Relaxed crystal structures

SrBi2O4 (R-3m), relaxed in r2SCAN:
{"group": "R-3m", "cell": {"a": 3.976, "c": 30.131}, "sites": [["Sr", "3a", 0, 0, 0], ["Bi", "6c", 0, 0, 0.2295], ["O", "6c", 0, 0, 0.2962], ["O", "6c", 0, 0, 0.1024]]}

Sr3W2O9 (R-3m), relaxed in r2SCAN:
{"group": "R-3m", "cell": {"a": 5.557, "c": 20.169}, "sites": [["Sr", "3a", 0, 0, 0], ["Sr", "6c", 0, 0, 0.2097], ["W", "6c", 0, 0, 0.3966], ["O", "9e", 0.5, 0, 0], ["O", "18h", 0.1685, 0.8315, 0.1072]]}

BaSr2W2O9 (R-3m), relaxed in r2SCAN:
{"group": "R-3m", "cell": {"a": 5.639, "c": 20.216}, "sites": [["Ba", "3a", 0, 0, 0], ["Sr", "6c", 0, 0, 0.2097], ["W", "6c", 0, 0, 0.397], ["O", "9e", 0.5, 0, 0], ["O", "18h", 0.1718, 0.8282, 0.1082]]}

Sr2Lu2Hg3O8 (R-3m), relaxed in r2SCAN:
{"group": "R-3m", "cell": {"a": 3.689, "c": 66.534}, "sites": [["Hg", "3a", 0, 0, 0], ["Hg", "6c", 0, 0, 0.4307], ["Sr", "6c", 0, 0, 0.2846], ["Lu", "6c", 0, 0, 0.1457], ["O", "6c", 0, 0, 0.0295], ["O", "6c", 0, 0, 0.4012], ["O", "6c", 0, 0, 0.4603], ["O", "6c", 0, 0, 0.179]]}

Sr2Lu4Hg3O11 (R-3m), relaxed in r2SCAN:
{"group": "R-3m", "cell": {"a": 3.645, "c": 83.842}, "sites": [["Hg", "3a", 0, 0, 0], ["Hg", "6c", 0, 0, 0.4111], ["Sr", "6c", 0, 0, 0.2945], ["Lu", "6c", 0, 0, 0.1164], ["Lu", "6c", 0, 0, 0.1834], ["O", "6c", 0, 0, 0.0234], ["O", "6c", 0, 0, 0.3877], ["O", "6c", 0, 0, 0.4346], ["O", "6c", 0, 0, 0.21], ["O", "6c", 0, 0, 0.1431], ["O", "3b", 0, 0, 0.5]]}

SrYb4O5 (R-3m), relaxed in r2SCAN:
{"group": "R-3m", "cell": {"a": 3.418, "c": 42.147}, "sites": [["Sr", "3a", 0, 0, 0], ["Yb", "6c", 0, 0, 0.4024], ["Yb", "6c", 0, 0, 0.1991], ["O", "6c", 0, 0, 0.2953], ["O", "6c", 0, 0, 0.102], ["O", "3b", 0, 0, 0.5]]}

Sr2Pt3O8 (R-3m), relaxed in r2SCAN:
{"group": "R-3m", "cell": {"a": 6.322, "c": 16.125}, "sites": [["Sr", "6c", 0, 0, 0.144], ["Pt", "9e", 0.5, 0, 0], ["O", "6c", 0, 0, 0.3918], ["O", "18h", 0.8138, 0.1862, 0.066]]}
